Relaxed structures: Zr3Mo on amorphous SiO2

The learned potential PET-MAD made the oxide and the electrode by melting and quenching. DFT then relaxed the atoms toward forces of 0.1 eV/Å.

A periodic stack of oxide and electrode (Mo14O68Si34Zr43), relaxed in r2SCAN:
159
Lattice="10.5 0 0 0 10.5 0 0 0 25.8988" pbc="T T T"
O 3.147 1.884 0.018
O 8.04 8.834 0.016
O 5.581 7.76 0.154
Si 1.28 7.433 0.255
Si 4.144 8.522 0.419
O 7.433 3.213 0.538
O 0.769 5.895 0.506
Si 1.993 2.679 0.815
Si 7.013 7.971 0.913
O 5.576 1.412 0.995
O 7.845 6.609 1.339
O 0.913 8.47 1.448
Si 6.882 2.126 1.636
O 1.049 1.702 1.691
O 2.679 3.748 1.837
O 3.989 8.69 2.02
O 7.968 0.979 2.051
O 6.618 8.608 2.35
Si 8.212 6.182 2.841
Si 0.701 9.065 2.949
O 6.495 2.864 3.042
O 9.622 9.529 2.994
O 9.431 5.041 3.097
Si 5.169 8.787 3.119
Si 0.91 1.453 3.287
Si 8.74 0.358 3.352
O 1.488 10.423 3.432
Si 2.709 3.845 3.452
O 6.894 5.728 3.686
O 5.239 10.31 3.667
O 9.869 1.457 3.809
O 2.432 5.386 3.898
O 1.305 7.88 3.894
O 1.665 2.706 4.026
O 4.143 3.436 4.02
O 8.973 7.167 3.963
O 4.923 7.785 4.324
Si 5.631 3.022 4.409
O 7.694 0.107 4.59
Si 9.665 5.79 4.573
Si 1.896 6.654 4.764
Si 6.094 0.181 4.985
O 5.699 1.7 5.333
Si 7.057 5.416 5.297
O 0.511 5.998 5.437
O 6.175 4.095 5.497
O 8.636 5.109 5.623
O 2.838 7.132 5.988
O 5.56 9.775 6.23
O 6.614 6.565 6.331
Zr 4.955 7.737 6.385
Zr 9.292 1.022 7.743
Zr 1.002 2.967 7.852
Zr 2.17 8.353 7.909
Zr 10.235 6.296 8.128
Mo 1.709 0.422 8.299
Si 7.729 9.422 8.311
Zr 3.075 5.316 8.427
Zr 5.039 10.403 8.356
Mo 7.543 6.85 8.472
Zr 5.668 3.184 8.844
Mo 4.329 7.64 9.287
Zr 8.799 3.945 9.352
Mo 3.046 2.259 9.607
Zr 10.023 9.051 9.693
Mo 6.053 5.87 10.042
Zr 7.608 0.972 10.225
Mo 1.109 4.315 10.174
Zr 0.146 1.438 10.473
Zr 6.547 8.644 10.606
Zr 1.593 6.932 10.71
Zr 2.876 9.899 10.677
Mo 4.856 1.633 11.11
Zr 3.881 4.637 11.239
Zr 8.994 6.494 11.161
Zr 6.837 3.869 11.713
Mo 8.698 9.333 12.217
Zr 9.825 3.817 12.499
Zr 2.179 2.246 12.586
Zr 3.94 7.638 12.573
Zr 0.794 9.01 12.895
Zr 6.001 10.163 12.996
Mo 7.874 1.783 13.149
Zr 1.883 5.332 13.335
Zr 6.862 6.932 13.297
Mo 10.12 0.895 13.383
Zr 5.061 2.693 13.919
Zr 3.304 10.495 14.085
Zr 9.838 6.574 14.526
Zr 7.408 4.451 14.998
Zr 8.398 9.349 15.118
Zr 0.589 3.383 15.2
Zr 4.309 5.366 15.304
Zr 2.313 7.942 15.37
Zr 5.303 8.321 15.646
Mo 5.927 0.734 15.707
Zr 0.74 0.29 15.782
Zr 8.48 1.848 15.888
Mo 3.26 2.646 15.952
Mo 1.529 5.626 16.417
Mo 7.663 6.938 16.356
Zr 3.414 0.003 17.113
Zr 9.319 5.05 17.262
Zr 5.648 2.784 17.373
Zr 10.46 7.903 17.423
Zr 3.838 6.995 17.964
Zr 6.658 10.229 17.964
Zr 2.214 3.626 18.065
O 6.32 1.627 19.238
O 2.628 10.38 19.272
O 0.263 8.061 19.411
Si 3.794 9.127 19.668
O 4.557 6.31 19.769
Si 7.266 8.418 19.899
O 1.791 2.15 20.229
O 3.3 4.142 20.157
O 5.021 10.193 20.213
Si 1.748 0.525 20.483
Si 5.622 1.154 20.632
Si 10.226 8.817 20.694
O 8.614 8.877 20.726
O 0.304 10.376 20.679
Si 4.064 5.416 20.956
O 4.427 2.124 21.079
Si 3.005 2.837 21.119
O 3.098 8.596 21.101
O 6.254 8.003 21.155
O 2.632 0.467 21.864
O 6.57 1.111 21.977
O 5.225 4.837 22.001
O 2.855 5.872 21.983
O 0.181 8.134 22.108
Si 3.157 9.512 22.438
O 2.496 3.337 22.558
Si 5.898 8.276 22.705
O 4.706 9.403 22.946
Si 2.528 4.843 23.21
O 5.295 6.966 23.406
O 7.3 8.616 23.421
Si 6.67 1.504 23.56
Si 5.274 5.372 23.578
Si 0.464 8.74 23.573
O 2.018 9.248 23.561
O 7.58 2.837 23.759
O 1.102 5.17 23.88
O 9.71 9.728 23.946
O 3.826 4.92 24.215
O 5.197 1.622 24.274
Si 8.174 9.506 24.436
O 7.461 0.437 24.471
O 6.514 4.955 24.55
O 0.432 7.73 24.815
Si 7.713 3.911 24.975
O 9.205 4.602 25.04
Si 0.321 4.792 25.268
Si 4.542 1.101 25.682
O 0.983 3.384 25.686
O 4.214 10.006 25.654
O 2.88 7.615 25.848

A periodic stack of oxide and electrode (Mo14O68Si34Zr43), relaxed in r2SCAN:
159
Lattice="10.5 0 0 0 10.5 0 0 0 26.9183" pbc="T T T"
O 3.304 0.547 0.11
O 1.034 6.208 0.19
O 2.449 3.96 0.464
O 4.755 8.958 0.78
Si 6.174 8.21 0.943
O 7.387 9.279 0.97
O 9.712 8 1.051
Si 3.835 10.149 1.327
O 9.535 0.119 1.424
Si 0.179 6.77 1.468
O 1.219 1.769 1.554
Si 8.82 9.198 1.702
Si 2.118 3.113 1.837
O 9.742 5.543 1.987
O 2.536 9.499 2.044
Si 10.236 1.384 2.142
O 9.453 2.827 2.137
O 6.152 7.323 2.289
O 4.723 0.536 2.352
O 3.423 2.718 2.687
O 1.133 7.346 2.663
O 1.209 4.065 2.777
Si 10.093 4.179 2.79
O 3.707 7.356 3.111
Si 2.396 8.269 3.098
O 8.488 8.9 3.261
Si 4.329 1.625 3.483
O 10.324 0.869 3.665
Si 5.246 7.423 3.673
O 5.613 2.391 4.11
O 9.633 4.286 4.322
O 5.494 8.838 4.469
O 2.242 8.964 4.567
O 3.584 0.835 4.696
O 5.507 6.233 4.691
O 8.733 6.679 4.657
Si 8.708 8.314 4.745
Si 10.253 0.318 5.169
Si 8.619 5.144 5.215
O 10.027 9.168 5.236
O 7.246 4.218 5.29
Si 2.604 10.294 5.441
Si 5.909 3.238 5.462
O 1.239 0.625 5.749
O 7.606 8.566 5.913
O 4.595 3.977 6.048
O 9.199 1.136 6.051
Si 5.898 8.87 6.15
Zr 4.776 6.057 6.652
O 6.31 2.311 6.768
O 9.058 5.221 6.781
O 2.893 9.794 6.963
Zr 1.342 8.18 7.624
Si 9.45 1.206 7.778
Zr 7.689 3.798 7.838
Zr 7.976 7.112 7.813
Zr 6.775 0.685 8.233
Zr 4.66 3.182 8.27
Zr 4.384 8.875 8.349
Zr 0.195 4.904 8.391
Zr 1.742 0.694 8.599
Mo 5.916 5.628 9.112
Zr 2.98 6.127 9.104
Zr 9.606 9.681 9.539
Mo 10.219 7.173 9.564
Zr 9.518 2.583 10.039
Mo 6.709 2.638 10.283
Zr 6.786 8.224 10.378
Zr 4.341 0.848 10.555
Zr 2.112 3.072 10.707
Zr 8.229 5.347 10.679
Zr 2.051 8.878 10.746
Zr 5.119 4.09 11.424
Zr 0.932 5.668 11.409
Zr 3.955 6.846 11.544
Zr 7.639 0.398 11.666
Zr 0.354 0.73 11.876
Zr 9.368 8.076 12.201
Mo 5.101 9.404 12.371
Mo 7.959 3.534 12.788
Zr 6.224 6.712 13.172
Zr 0.089 3.424 13.259
Zr 5.557 1.671 13.44
Zr 2.761 0.944 13.575
Zr 2.956 4.498 13.639
Mo 8.925 5.88 13.81
Mo 0.969 6.593 14.025
Zr 3.503 8.16 14.283
Zr 7.359 9.374 14.368
Zr 0.324 9.576 14.441
Mo 8.269 1.724 14.468
Zr 5.981 4.238 14.791
Mo 4.99 10.186 15.643
Zr 0.446 1.776 15.819
Zr 8.671 4.139 15.898
Mo 6.344 7.016 15.87
Mo 3.697 5.773 15.965
Zr 9.233 7.402 16.135
Zr 3.65 2.775 16.215
Mo 2.621 10.325 16.199
Zr 1.086 4.796 16.313
Mo 1.421 7.545 16.327
Mo 8.78 0.019 16.459
Zr 6.554 1.815 16.661
Zr 3.915 8.069 17.428
Zr 5.738 5.163 17.655
Zr 6.846 9.031 17.673
Zr 0.386 9.624 17.717
Zr 4.386 0.475 18.296
O 10.266 3.513 19.433
O 5.563 5.88 20.337
O 1.987 2.558 20.507
O 8.052 4.638 20.524
O 4.364 1.126 20.552
Si 0.372 2.473 20.591
Si 9.666 4.497 20.63
O 10.425 0.91 20.717
O 10.147 8.703 20.675
O 10.248 5.998 20.921
Si 3.432 2.421 21.145
Si 7.06 5.787 21.089
O 7.912 7.163 21.142
O 4.292 3.761 21.154
Si 9.529 7.366 21.41
Si 10.251 10.067 21.612
Si 4.843 5.165 21.709
O 10.238 3.446 21.773
Si 4.381 0.458 22.098
O 3.625 9.543 22.211
O 6.316 5.217 22.457
O 8.844 10.017 22.458
O 3.393 1.691 22.611
O 1.033 9.879 22.598
O 3.694 5.771 22.651
O 5.781 0.492 22.891
O 9.662 7.667 23.028
Si 2.388 9.306 23.271
O 2.297 7.734 23.632
Si 8.742 8.877 23.663
O 10.068 1.803 23.974
Si 3.379 6.588 24.04
O 7.342 8.131 23.996
O 4.782 7.303 24.426
Si 5.95 0.634 24.527
O 2.784 10.098 24.616
O 7.435 1.232 24.839
O 9.222 9.808 24.928
Si 9.044 0.952 24.99
O 4.669 1.491 25.05
Si 6.063 8.096 25.015
O 2.754 5.613 25.193
O 5.747 9.677 25.192
O 1.963 1.946 25.289
Si 0.427 2.446 25.263
Si 3.186 0.914 25.476
O 0.577 4.049 25.533
O 9.818 1.69 26.265
Si 1.719 4.965 26.304
O 6.385 7.413 26.448

A periodic stack of oxide and electrode (Mo14O68Si34Zr43), relaxed in r2SCAN:
159
Lattice="10.5 0 0 0 10.5 0 0 0 27.1755" pbc="T T T"
O 3.525 7.043 0.014
Si 2.954 5.549 0.134
O 0.655 2.128 0.597
O 1.378 5.631 0.565
Si 1.533 9.617 0.647
Si 0.307 6.847 0.744
O 1.171 8.146 1.136
Si 3.939 3.032 1.228
O 3.789 4.657 1.207
O 6.213 8.602 1.414
O 5.381 2.49 1.733
O 1.721 0.098 1.914
O 9.728 6.726 1.933
Si 1.322 1.669 2.013
O 2.712 2.486 2.159
O 7.005 0.355 2.539
Si 6.734 9.246 2.803
Si 6.133 1.69 2.921
O 0.209 1.832 3.187
O 8.108 8.444 3.26
Si 9.254 7.274 3.382
O 7.09 2.755 3.7
O 5.486 9.157 3.847
O 4.964 1.204 3.918
O 8.687 5.927 4.085
O 0.062 7.69 4.298
O 4.155 4.466 4.569
Si 10.293 2.17 4.723
O 10.342 3.8 4.765
Si 4.782 10.318 4.776
O 3.15 10.288 5.035
Si 9.306 4.969 5.222
Si 7.412 2.854 5.291
O 2.176 6.268 5.275
O 8.774 1.835 5.38
O 0.877 1.357 5.619
Si 3.678 5.717 5.571
Si 0.79 7.07 5.636
Si 4.398 3.381 5.802
O 4.729 6.889 5.826
O 8.011 4.253 5.859
Si 2.409 0.877 6.019
O 3.319 2.224 5.955
O 5.926 2.847 6.008
O 5.596 10.418 6.141
O 10.191 5.922 6.209
O 3.865 4.592 6.865
O 0.86 8.008 6.911
Si 5.171 7.364 7.443
O 2.315 0.327 7.517
Zr 6.138 9.9 8.005
Zr 9.204 1.171 8.393
Zr 10.054 6.648 8.493
Zr 1.039 9.306 8.644
Zr 4.172 5.216 8.972
Mo 7.981 4.441 9.1
Mo 3.736 8.134 9.284
Mo 8.712 9.186 9.297
Zr 3.186 0.913 9.447
Zr 0.742 3.847 9.515
Zr 6.194 2.163 9.575
Zr 6.684 7.109 9.687
Mo 1.522 6.377 10.392
Mo 8.925 2.89 10.556
Zr 5.202 9.711 11.008
Zr 0.556 0.958 11.068
Zr 3.066 3.584 11.192
Zr 7.925 0.295 11.264
Mo 2.349 8.925 11.266
Zr 6.304 4.635 11.434
Zr 9.178 5.68 11.436
Zr 10.188 8.454 11.478
Zr 4.148 6.629 11.702
Mo 5.296 2.221 12.171
Zr 7.147 7.814 12.698
Zr 3.203 0.902 12.815
Zr 0.405 3.498 12.887
Zr 7.969 2.901 13.197
Zr 1.362 6.43 13.287
Mo 4.279 8.602 13.524
Zr 9.512 0.294 13.886
Zr 6.511 0.231 13.953
Zr 3.155 3.871 14.029
Zr 5.511 5.588 14.321
Mo 9.349 7.973 14.273
Zr 1.46 9.336 14.334
Zr 8.608 5.53 14.791
Zr 5.623 2.807 15.37
Zr 1.359 1.761 15.473
Mo 0.645 4.636 15.586
Zr 3.328 7.231 15.688
Zr 6.705 8.196 15.748
Zr 4.189 10.402 15.68
Zr 8.757 2.646 16.008
Zr 0.304 7.191 16.595
Mo 2.829 4.599 16.715
Zr 9.835 10.475 16.899
Zr 6.794 0.447 17.08
Zr 5.467 5.378 17.443
Zr 2.086 9.528 17.448
Mo 3.502 2.222 17.492
Mo 4.975 8.427 17.715
Zr 0.71 2.807 18.134
Mo 5.752 2.516 18.581
Zr 2.978 6.767 18.609
O 10.02 0.977 18.738
Zr 4.532 0.205 19.237
Zr 3.746 3.825 19.572
Si 9.682 1.111 20.307
O 10.199 2.729 20.434
O 8.201 1.046 20.906
Si 6.604 1.674 20.871
O 0.202 0.028 20.989
O 0.432 7.678 21.11
O 5.647 0.18 21.213
O 0.905 4.958 21.328
Si 0.023 3.626 21.745
Si 0.198 9.151 21.835
Si 0.949 6.437 22.046
O 9.191 9.058 22.377
O 6.537 2.291 22.476
O 2.464 6.853 22.488
O 4.073 8.979 22.524
O 9.271 4.181 22.639
O 0.827 2.589 22.691
Si 5.312 10.01 22.669
O 1.423 9.22 22.922
Si 2.759 8.31 23.192
O 6.641 9.249 23.195
O 0.027 6.319 23.384
Si 8.204 9.232 23.613
O 4.879 0.708 23.679
Si 5.819 2.041 23.903
Si 9.731 5.021 23.976
Si 1.038 2.722 24.292
O 8.587 0.083 24.409
O 2.608 2.741 24.496
O 5.016 3.335 24.483
O 8.478 7.995 24.577
O 0.289 4.083 24.774
O 2.995 8.088 24.769
O 8.56 5.473 24.984
O 0.478 1.494 25.14
O 6.739 1.686 25.191
Si 3.716 3.387 25.446
Si 7.84 0.665 25.727
Si 8.586 6.921 25.743
O 3.215 4.874 25.85
O 5.21 8.647 26.089
Si 3.644 8.332 26.228
O 9.993 7.024 26.535
Si 10.45 1.22 26.632
O 7.348 9.915 26.62
O 8.868 1.49 26.656
O 7.345 7.202 26.734
O 3.839 2.553 26.842
O 2.886 9.571 26.94
O 0.286 10.168 26.945
Si 6.53 8.585 27.014

A periodic stack of oxide and electrode (Mo14O68Si34Zr43), relaxed in r2SCAN:
159
Lattice="10.5 0 0 0 10.5 0 0 0 25.9181" pbc="T T T"
Si 1.475 1.906 0.188
Si 7.467 3.552 0.347
O 6.101 4.403 0.446
O 3.837 8.305 0.38
O 0.109 2.427 0.903
O 8.714 4.32 1.028
Si 4.652 4.905 0.971
O 7.22 2.171 1.179
O 2.632 1.649 1.257
O 0.777 4.872 1.442
O 8.183 8.188 1.476
Si 10.105 3.78 1.649
O 4.743 6.301 1.806
Si 3.719 7.571 1.848
O 3.941 3.815 1.936
O 2.219 7.001 1.999
O 4.976 1.446 2.402
Si 3.591 2.294 2.365
Si 1.025 6.075 2.499
Si 6.473 2.016 2.595
O 10.179 6.948 2.579
Si 8.932 7.891 2.903
O 3.947 8.596 3.069
O 9.871 3.614 3.25
O 6.367 3.465 3.364
O 9.524 9.276 3.53
O 7.316 1.064 3.608
O 2.848 2.236 3.792
O 0.809 0.64 3.944
O 1.25 5.352 3.936
O 7.939 7.181 3.972
Si 0.152 4.283 4.535
O 5.965 8.646 4.621
Si 4.361 8.818 4.636
Si 10.219 10.177 4.659
Si 1.687 1.723 4.792
Si 6.16 3.507 4.971
O 4.21 10.403 5.076
Si 7.736 1.265 5.158
O 0.89 3.044 5.266
Si 7.214 7.88 5.265
O 9.215 0.751 5.408
O 4.999 2.431 5.373
O 5.838 4.944 5.536
O 7.546 2.839 5.622
O 9.727 5.012 5.613
O 3.535 7.904 5.667
O 0.47 9.416 5.917
Si 4.994 0.946 6.006
O 8.326 8.765 5.994
O 6.613 0.5 6.086
O 2.05 1.005 6.207
O 6.528 7.073 6.526
Si 6.062 5.53 7.105
Si 1.451 10.254 7.186
Zr 10.159 5.501 7.535
Zr 2.526 7.645 7.464
O 4.696 1.042 7.604
Zr 9.522 8.66 7.644
Zr 7.617 3.595 8.337
Zr 6.776 0.221 8.423
Zr 5.919 7.936 8.576
Zr 10.03 1.407 8.78
Zr 3.642 10.276 9.086
Zr 2.293 4.892 9.216
Zr 4.88 2.718 9.256
Mo 5.182 5.519 9.362
Mo 8.111 6.352 9.53
Mo 0.929 9.662 9.533
Mo 0.269 6.983 9.861
Mo 7.752 1.809 10.345
Zr 9.889 4.085 10.302
Zr 3.048 7.55 10.572
Zr 8.5 9.141 10.559
Zr 2.048 2.385 10.758
Mo 5.617 10.196 11.022
Zr 6.894 4.14 11.402
Zr 5.926 7.337 11.704
Zr 10.151 1.014 11.854
Mo 4.762 1.908 11.854
Mo 8.822 6.369 11.953
Zr 2.362 10.226 12.047
Zr 4.005 4.826 12.051
Mo 0.291 8.205 12.077
Zr 1.14 5.261 12.326
Zr 7.332 0.93 12.971
Zr 9.188 3.59 13.456
Zr 2.567 7.651 13.81
Zr 4.734 10.134 13.847
Mo 7.179 5.661 13.899
Zr 1.801 2.108 14.016
Zr 7.452 8.552 14.124
Zr 10.461 9.66 14.192
Zr 5.606 3.155 14.402
Zr 9.741 6.5 14.785
Zr 5.11 6.305 15.025
Zr 2.633 4.732 15.074
Zr 9.701 1.5 15.73
Mo 0.141 4.169 16.004
Zr 2.253 10.048 15.973
Mo 3.992 1.603 16.055
Zr 6.693 0.57 16.207
Mo 1.149 7.173 16.328
Mo 5.056 9.1 16.319
Zr 7.965 4.118 16.38
Zr 9.343 8.908 16.81
Zr 7.076 7.094 16.983
Zr 4.493 3.937 17.436
Zr 3.57 7.283 17.407
Zr 1.708 2.392 17.54
Si 1.954 5.077 17.76
Zr 9.894 6.128 18.273
Zr 3.864 0.352 18.422
O 7.746 5.297 18.391
Zr 1.187 8.851 18.673
O 5.614 3.767 19.073
Si 7.009 4.346 19.543
O 2.427 1.668 19.65
O 8.032 3.076 19.711
O 0.611 7.371 20.075
O 0.007 2.557 20.392
Si 1.349 1.71 20.839
Si 8.937 2.311 20.784
O 6.747 5.157 20.94
O 8.913 6.414 20.915
O 8.774 0.7 20.978
O 0.831 0.152 21.087
Si 10.171 7.354 21.368
O 9.541 8.803 21.7
Si 9.883 10.353 21.811
Si 7.661 6.05 21.913
O 8.492 2.869 22.22
O 1.765 2.333 22.284
O 6.968 7.397 22.507
O 0.198 6.733 22.765
O 2.431 4.677 23.23
O 8.212 5.251 23.202
O 9.977 0.27 23.381
Si 1.477 3.387 23.481
Si 8.791 3.767 23.505
O 10.403 3.772 23.665
O 3.343 7.075 23.911
Si 6.487 8.043 23.914
O 5.128 8.992 23.862
Si 0.322 7.182 24.325
O 0.885 8.704 24.256
Si 2.721 5.686 24.459
O 7.594 8.84 24.746
Si 0.175 10.088 24.695
O 7.948 3.198 24.76
Si 4.385 7.884 24.836
O 1.967 2.903 24.94
O 5.768 6.96 24.922
O 1.29 6.141 25.061
O 9.48 7.197 25.237
O 1.281 0.526 25.325
O 3.684 5.11 25.606
Si 8.683 8.467 25.882
O 9.631 9.775 25.887

A periodic stack of oxide and electrode (Mo14O68Si34Zr43), relaxed in r2SCAN:
159
Lattice="10.5 0 0 0 10.5 0 0 0 26.2988" pbc="T T T"
Si 1.103 0.459 0.246
O 6.046 4.462 0.26
Si 1.185 5.944 0.534
O 1.763 1.85 0.831
O 7.927 9.787 0.994
Si 0.738 3.114 1.074
O 5.473 7.963 1.198
O 1.318 9.799 1.345
O 1.176 4.611 1.474
O 1.096 7.192 1.56
Si 5.916 5.043 1.752
O 4.493 5.792 2.009
O 7.272 5.983 2.006
O 10.125 2.6 2.151
Si 1.663 8.518 2.281
Si 4.593 7.375 2.424
O 3.226 8.203 2.534
Si 8.045 9.955 2.613
O 9.549 10.408 3.031
O 6.937 0.565 3.062
O 6.274 4.157 3.111
Si 7.548 5.179 3.426
O 8.914 4.407 3.519
O 7.742 8.632 3.515
Si 9.821 3.118 3.668
O 1.014 8.897 3.727
O 5.382 7.473 3.816
Si 0.254 10.283 4.125
O 1.346 1.025 4.168
O 4.749 1.784 4.156
O 0.743 3.621 4.256
Si 6.021 0.796 4.371
Si 6.841 7.702 4.49
O 7.525 6.239 4.631
O 9.326 2.012 4.75
O 5.388 9.922 4.918
Si 1.43 2.409 5.061
O 2.856 3.042 5.392
O 6.864 1.549 5.542
Si 4.235 2.278 5.616
O 10.181 10.263 5.679
O 6.643 8.188 6.041
O 5.248 3.464 6.216
Si 9.634 1.368 6.336
Si 5.062 9.005 6.29
O 0.695 2.133 6.507
O 7.863 3.925 6.458
Si 6.753 2.8 6.581
O 4.129 1.148 6.736
Zr 10.243 9.26 7.763
Zr 4.256 4.611 7.959
O 6.528 2.123 8.066
Zr 8.514 4.982 8.093
Zr 1.236 6.247 8.135
Zr 6.974 8.301 8.292
Zr 3.834 7.929 8.461
Zr 4.865 0.707 8.626
Zr 1.267 3.235 8.599
Zr 8.373 1.12 8.868
Mo 5.954 5.913 9.287
Mo 9.39 7.382 9.332
Zr 0.763 0.62 9.97
Zr 6.38 3.303 10.149
Mo 9.361 3.298 10.236
Mo 3.609 2.553 10.347
Zr 1.503 8.161 10.461
Mo 0.163 5.32 10.587
Zr 3.068 5.375 10.606
Mo 7.712 6.296 10.932
Zr 8.693 9.357 11
Zr 5.307 8.166 11.22
Zr 3.209 0.01 11.495
Zr 6.141 0.683 11.592
Mo 8.915 1.515 11.931
Zr 1.305 2.723 11.962
Zr 5.335 5.21 12.708
Zr 10.175 7.149 12.692
Mo 4.128 2.646 12.816
Zr 8.848 4.526 12.764
Mo 3.221 7.257 12.751
Zr 0.537 10.198 13.024
Zr 6.824 2.715 13.834
Zr 7.175 7.364 13.781
Zr 4.751 9.527 13.929
Zr 2.027 5.085 14.02
Zr 8.062 10.331 14.083
Zr 2.677 1.22 14.861
Zr 9.959 2.362 14.913
Zr 1.925 8.131 15.005
Mo 6.772 5.114 15.565
Zr 4.445 6.683 15.619
Mo 5.779 1.069 15.706
Zr 4.248 3.534 15.723
Zr 9.545 5.345 15.692
Zr 9.518 8.215 15.653
Mo 0.287 0.102 15.943
Mo 6.228 9.166 16.217
Mo 3.402 9.784 16.691
Zr 7.42 3.06 17.044
Zr 8.29 -0.001 17.308
Zr 1.832 5.805 17.251
Zr 1.404 2.46 17.489
Zr 7.344 6.968 17.533
Zr 0.984 9.013 17.881
Zr 4.4 1.312 18.003
Si 10.003 4.264 18.036
Zr 5.213 4.96 18.153
Zr 4.091 8.126 18.331
O 2.117 7.148 19.098
O 2.512 2.041 19.244
O 8.85 4.02 19.34
O 6.829 5.75 19.381
Si 8.002 5.048 20.276
Si 2.342 6.835 20.689
O 0.62 0.958 20.846
Si 2.128 1.696 20.765
O 8.955 6.249 20.834
O 3.264 5.488 20.923
O 9.967 8.689 21.062
O 3.147 0.47 21.183
O 3.103 8.231 21.19
O 7.385 4.229 21.538
O 0.981 6.609 21.513
O 2.38 3.041 21.724
Si 9.959 7.15 21.71
Si 10.453 10.163 21.652
Si 2.815 9.625 22.014
O 4.891 3.613 22.056
Si 3.407 4.299 22.076
O 9.066 0.172 22.287
O 1.252 9.675 22.511
Si 6.44 3.41 22.556
O 6.984 1.852 22.673
Si 8.255 1.076 23.348
O 9.581 6.966 23.285
O 3.645 9.705 23.39
O 3.183 5.158 23.474
O 9.343 2.167 23.878
O 6.495 4.003 24.049
O 2.354 7.693 24.329
Si 3.204 6.308 24.646
O 7.91 0.175 24.663
Si 2.825 9.23 24.713
Si 9.281 6.761 24.887
O 4.713 6.809 25.05
O 8.096 5.672 25.181
O 1.732 10.333 25.175
O 6.444 8.757 25.274
Si 7.23 4.313 25.446
O 8.959 8.263 25.419
Si 9.483 2.31 25.481
O 0.041 6.199 25.721
Si 7.854 9.41 25.707
O 0.123 3.367 25.88
Si 5.144 8.125 25.932
O 3.882 9.14 25.92
O 8.085 3.008 25.958
O 2.557 5.735 26
O 10.053 0.899 26.153

A periodic stack of oxide and electrode (Mo14O68Si34Zr43), relaxed in r2SCAN:
159
Lattice="10.5 0 0 0 10.5 0 0 0 24.5984" pbc="T T T"
Si 6.556 5.124 0.227
O 5.321 9.579 0.204
O 9.138 2.975 0.287
Si 4.018 0.059 0.391
Si 3.766 6.175 0.485
O 7.879 10.158 0.601
O 5.334 6.021 0.704
O 3.002 4.76 0.759
Si 0.233 7.428 0.759
O 0.718 5.885 0.944
O 9.118 7.384 0.887
O 2.808 9.659 0.927
O 0.88 3.256 1.419
O 7.656 5.144 1.425
O 4.246 1.193 1.501
Si 1.609 4.698 1.601
O 3.29 7.187 1.643
Si 9.886 2.679 1.723
O 9.719 1.049 1.947
Si 8.255 0.329 2.042
Si 8.308 6.513 1.986
O 0.952 8.283 1.958
Si 2.559 8.553 2.066
O 7.232 1.547 2.388
O 5.301 3.358 2.576
O 7.111 7.414 2.588
Si 4.198 2.138 2.756
O 9.383 3.367 3.111
O 9.392 6.227 3.144
O 1.931 4.848 3.209
O 8.108 9.744 3.248
O 2.725 2.394 3.314
Si 6.415 2.469 3.419
O 3.202 9.054 3.48
Si 7.282 8.451 3.814
O 5.144 1.518 4.024
Si 2.247 3.658 4.282
O 5.798 8.817 4.323
O 7.263 3.147 4.579
Si 9.339 6.465 4.738
Si 8.969 3.318 4.764
Si 4.23 8.851 4.753
O 8.19 7.676 4.963
O 0.975 3.299 5.211
O 8.99 4.965 5.336
O 3.431 3.724 5.402
O 0.196 7.068 5.358
O 3.695 7.632 5.652
O 4.073 10.107 5.821
Zr 4.155 1.759 6.149
Zr 0.281 1.631 6.397
Si 0.883 6.465 6.891
Zr 2.179 9.241 6.92
Zr 7.404 1.977 7.193
Zr 2.036 4.037 7.249
Zr 9.017 8.308 7.548
Zr 3.687 6.718 7.56
Zr 9.246 4.994 7.823
Zr 5.534 9.674 7.769
Mo 5.186 3.485 8.004
Mo 0.348 10.183 8.535
Zr 6.508 6.532 8.687
Zr 2.453 1.6 8.897
Mo 7.906 0.041 9.033
Zr 9.899 2.209 9.183
Zr 0.88 7.468 9.386
Zr 3.355 9.065 9.798
Zr 5.381 1.284 9.9
Zr 7.389 3.68 9.929
Zr 4.072 4.512 9.884
Zr 0.75 4.593 10.403
Mo 8.614 6.312 10.371
Mo 8.906 8.7 10.47
Zr 6.196 8.735 11.058
Zr 0.776 10.32 11.23
Zr 8.051 0.988 11.748
Zr 3.132 6.505 12.032
Mo 10.416 2.292 12.064
Zr 2.681 2.892 12.079
Zr 6.088 5.67 12.073
Zr 3.927 0.017 12.525
Zr 0.194 6.963 12.452
Zr 8.769 4.289 12.76
Zr 5.729 2.832 13.054
Mo 7.808 7.18 13.105
Mo 2.041 8.798 13.301
Zr 9.287 9.413 13.641
Zr 0.94 4.251 14.233
Zr 5.093 7.69 14.247
Zr 6.435 10.356 14.21
Zr 0.748 1.02 14.458
Mo 8.229 2.115 14.509
Mo 3.484 1.902 14.563
Zr 3.842 4.717 14.907
Mo 9.542 6.362 15.018
Mo 2.299 7.095 15.146
Zr 6.938 5.029 15.168
Mo 0.313 8.423 15.615
Zr 3.363 9.836 15.791
Zr 5.784 2.091 16.217
Zr 7.707 7.907 16.173
Zr 9.573 3.301 16.523
Zr 8.589 0.359 16.561
Zr 2.025 2.642 16.759
Mo 5.883 9.625 16.82
Zr 1.123 5.642 17.071
Zr 4.565 7.045 17.149
O 6.767 0.99 17.946
O 9.006 1.884 18.477
O 2.059 1.775 18.816
Si 0.218 2.062 18.939
Si 6.336 8.606 19.025
Si 7.558 1.621 19.226
O 5.844 6.986 19.254
O 4.526 2.549 19.382
O 1.428 5.687 19.456
O 6.997 3.06 19.705
Si 3.116 2.058 19.997
O 0.05 3.427 19.96
O 7.743 8.595 20.075
O 0.117 0.903 20.186
O 5.612 9.567 20.253
Si 5.552 3.318 20.376
O 5.18 4.87 20.445
Si 1.254 4.307 20.506
O 7.661 0.706 20.558
Si 6.076 6.191 20.662
O 2.516 3.347 20.804
Si 1.598 6.638 20.846
O 3.439 0.818 20.947
O 7.579 5.693 21.024
O 3.144 7.01 20.956
Si 7.056 9.75 21.018
O 0.724 7.929 21.19
Si 0.073 0.615 21.771
O 1.186 5.345 21.767
O 5.376 2.728 21.88
O 5.505 7.103 21.885
O 9.663 9.801 22.171
O 1.468 0.043 22.35
Si 3.059 0.052 22.298
Si 3.987 7.513 22.25
Si 8.382 5.81 22.439
O 9.076 7.242 22.449
O 3.702 9.081 22.4
Si 10.259 8.308 22.463
O 10.241 1.965 22.636
O 7.792 2.727 22.631
O 6.994 9.618 22.645
O 9.429 4.604 22.768
Si 6.302 2.614 23.194
Si 9.228 3.063 23.261
O 3.581 0.806 23.627
O 7.263 5.833 23.582
O 3.488 6.75 23.591
O 0.537 8.093 23.894
O 6.199 1.226 23.952
Si 6.666 10.203 24.117
O 5.99 3.705 24.335
